Relaxed structures: Fm-3m YH2(110) on P-31m Ta2N(10-10)

4 cells of YH2(110) on 3 of Ta2N(10-10), with [001] along [1-210]; the film is strained by +1.7% and +0.6% in the plane and −0.5% along its normal. The learned potential PET-MAD placed the film on the substrate, for up to three pairs of terminations. DFT then relaxed up to 6 Å on each side of the interface, with the rest of the substrate held and the rest of the film rigid, and the same atoms of each slab alone.

The interface (56 H, 27 N, 54 Ta and 28 Y atoms), relaxed in r2SCAN+rVV10:
165
Lattice="0 5.2791 0 -14.7696 0 0 0 0 38.4" pbc="T T F"
N -12.31 2.641 6.662
N -7.387 2.641 6.662
N -2.464 2.641 6.662
Ta -11.28 0.927 6.816
Ta -6.357 0.927 6.816
Ta -1.434 0.927 6.816
Ta -13.346 4.347 6.808
Ta -8.423 4.347 6.808
Ta -3.5 4.347 6.808
N -9.847 0.001 8.121
N -4.923 0.001 8.121
N 0 0.001 8.121
Ta -13.561 1.736 8.191
Ta -8.638 1.736 8.191
Ta -3.715 1.736 8.191
Ta -11.055 3.539 8.188
Ta -6.132 3.539 8.188
Ta -1.209 3.539 8.188
Ta -11.064 0.862 9.721
Ta -6.141 0.862 9.721
Ta -1.218 0.862 9.721
N -12.307 2.643 9.714
N -7.384 2.643 9.714
N -2.461 2.643 9.714
Ta -13.561 4.417 9.72
Ta -8.638 4.417 9.72
Ta -3.715 4.417 9.72
Ta -13.549 1.767 11.248
Ta -8.626 1.767 11.248
Ta -3.703 1.767 11.248
Ta -11.067 3.51 11.246
Ta -6.143 3.51 11.246
Ta -1.22 3.51 11.246
N -12.308 5.278 11.244
N -7.385 5.278 11.244
N -2.461 5.278 11.244
Ta -11.059 0.88 12.769
Ta -6.136 0.88 12.769
Ta -1.213 0.88 12.769
N -9.846 2.64 12.769
N -4.923 2.64 12.769
N 0 2.64 12.769
Ta -13.557 4.399 12.769
Ta -8.634 4.399 12.769
Ta -3.71 4.399 12.769
N -2.456 0.001 14.293
Ta -13.559 1.762 14.306
Ta -8.633 1.758 14.295
Ta -3.702 1.761 14.287
Ta -11.061 3.512 14.302
Ta -6.139 3.516 14.286
Ta -1.212 3.518 14.303
N -12.308 5.277 14.299
N -7.382 5.278 14.288
Ta -11.054 0.864 15.815
Ta -6.128 0.869 15.809
Ta -1.195 0.869 15.812
N -12.302 2.632 15.826
N -7.381 2.639 15.81
N -2.453 2.641 15.816
Ta -13.559 4.403 15.824
Ta -8.647 4.403 15.784
Ta -3.719 4.408 15.803
Ta -3.729 1.792 17.327
Ta -6.118 3.496 17.328
N -9.839 0.007 17.364
N -4.926 0.005 17.355
Ta -13.559 1.773 17.394
Ta -8.651 1.809 17.376
Ta -11.037 3.489 17.379
Ta -1.194 3.47 17.389
N -0.018 5.265 17.384
Ta -13.325 4.481 18.75
Ta -8.46 4.478 18.723
Ta -11.198 0.784 18.823
Ta -6.228 0.841 18.808
Ta -1.368 0.794 18.786
N -7.381 2.622 18.785
N -2.486 2.64 18.774
Ta -3.611 4.454 18.778
N -12.29 2.644 18.93
H -5.25 1.392 20.461
H -4.485 4.01 20.49
H -1.194 1.255 20.609
Y -14.067 2.412 20.624
Y -10.533 2.997 20.619
H -8.602 4.184 20.585
H -10.717 0.825 20.651
Y -6.599 3.076 20.814
Y -3.071 2.424 20.907
H -8.592 2.287 21.534
H -1.128 3.065 21.771
H -12.274 2.423 21.908
Y -8.567 0.33 22.315
Y -1.131 5.126 22.327
Y -4.865 0.097 22.411
Y -12.228 0.182 22.411
H -13.995 4.007 22.448
H -14.175 1.259 22.501
H -6.661 1.482 22.52
H -3.062 4.007 22.544
H -10.38 4.187 22.47
H -10.408 1.456 22.609
H -6.767 4.253 22.616
H -2.957 1.185 22.656
H -1.165 1.379 24.248
H -12.243 4.086 24.237
H -8.548 4.115 24.225
H -12.239 1.425 24.27
H -4.869 1.382 24.283
H -8.53 1.48 24.257
Y -14.093 2.718 24.323
Y -3.061 2.707 24.34
Y -10.384 2.781 24.349
Y -6.649 2.772 24.328
H -1.171 4.008 24.274
H -4.839 4.099 24.286
Y -12.239 0.105 26.111
Y -8.547 0.105 26.111
Y -4.854 0.105 26.111
Y -1.162 0.105 26.111
H -14.085 1.42 26.111
H -10.393 1.42 26.111
H -6.701 1.42 26.111
H -3.008 1.42 26.111
H -14.085 4.069 26.111
H -10.393 4.069 26.111
H -6.701 4.069 26.111
H -3.008 4.069 26.111
H -12.239 1.413 27.934
H -8.547 1.413 27.934
H -4.854 1.413 27.934
H -1.162 1.413 27.934
Y -14.084 2.744 27.921
Y -10.391 2.744 27.921
Y -6.699 2.744 27.921
Y -3.006 2.744 27.921
H -12.239 4.078 27.93
H -8.547 4.078 27.93
H -4.854 4.078 27.93
H -1.162 4.078 27.93
H -14.083 1.394 29.749
H -10.391 1.394 29.749
H -6.699 1.394 29.749
H -3.006 1.394 29.749
Y -12.234 0.104 29.813
Y -8.542 0.104 29.813
Y -4.849 0.104 29.813
Y -1.157 0.104 29.813
H -14.081 4.097 29.752
H -10.388 4.097 29.752
H -6.696 4.097 29.752
H -3.004 4.097 29.752
Y -14.074 2.742 31.388
Y -10.382 2.742 31.388
Y -6.689 2.742 31.388
Y -2.997 2.742 31.388
H -12.228 1.509 31.705
H -8.535 1.509 31.705
H -4.843 1.509 31.705
H -1.151 1.509 31.705
H -12.231 3.982 31.706
H -8.539 3.982 31.706
H -4.847 3.982 31.706
H -1.154 3.982 31.706

The strained slab of Fm-3m YH2(110) alone (56 H and 28 Y atoms), relaxed in r2SCAN+rVV10:
84
Lattice="0 5.2791 0 -14.7696 0 0 0 0 25.6" pbc="T T F"
H -12.226 1.45 7.245
H -8.534 1.449 7.246
H -4.841 1.45 7.245
H -1.149 1.45 7.245
H -12.226 3.965 7.244
H -8.533 3.965 7.244
H -4.841 3.965 7.244
H -1.149 3.965 7.244
Y -14.073 2.707 7.527
Y -10.38 2.707 7.527
Y -6.688 2.707 7.527
Y -2.996 2.708 7.527
Y -12.228 0.068 9.123
Y -8.536 0.068 9.123
Y -4.843 0.068 9.124
Y -1.151 0.068 9.123
H -14.075 1.341 9.157
H -10.382 1.341 9.157
H -6.69 1.341 9.157
H -2.997 1.341 9.157
H -14.075 4.074 9.156
H -10.383 4.074 9.156
H -6.69 4.074 9.156
H -2.998 4.074 9.156
H -12.231 1.377 10.985
H -8.538 1.377 10.985
H -4.846 1.377 10.986
H -1.153 1.377 10.985
Y -14.077 2.708 10.983
Y -10.384 2.708 10.983
Y -6.692 2.708 10.983
Y -3 2.708 10.983
H -12.231 4.039 10.986
H -8.538 4.038 10.986
H -4.846 4.039 10.986
H -1.153 4.039 10.986
Y -12.232 0.068 12.803
Y -8.539 0.068 12.803
Y -4.847 0.068 12.803
Y -1.155 0.068 12.803
H -14.078 1.383 12.802
H -10.386 1.383 12.802
H -6.693 1.383 12.802
H -3.001 1.383 12.802
H -14.078 4.032 12.802
H -10.386 4.032 12.802
H -6.693 4.032 12.802
H -3.001 4.032 12.802
H -12.232 1.376 14.625
H -8.539 1.376 14.625
H -4.847 1.376 14.625
H -1.154 1.376 14.625
Y -14.076 2.707 14.612
Y -10.384 2.707 14.612
Y -6.691 2.707 14.612
Y -2.999 2.707 14.612
H -12.232 4.041 14.622
H -8.539 4.041 14.622
H -4.847 4.041 14.622
H -1.155 4.041 14.622
H -14.076 1.357 16.44
H -10.383 1.357 16.44
H -6.691 1.357 16.44
H -2.999 1.357 16.44
H -14.073 4.06 16.444
H -10.381 4.06 16.444
H -6.689 4.06 16.444
H -2.996 4.06 16.444
Y -12.227 0.067 16.504
Y -8.534 0.067 16.504
Y -4.842 0.067 16.504
Y -1.149 0.067 16.504
Y -14.067 2.705 18.079
Y -10.374 2.705 18.079
Y -6.682 2.705 18.079
Y -2.989 2.705 18.079
H -12.22 1.472 18.396
H -8.528 1.472 18.396
H -4.835 1.472 18.396
H -1.143 1.472 18.396
H -12.224 3.945 18.398
H -8.531 3.945 18.398
H -4.839 3.945 18.398
H -1.147 3.945 18.398
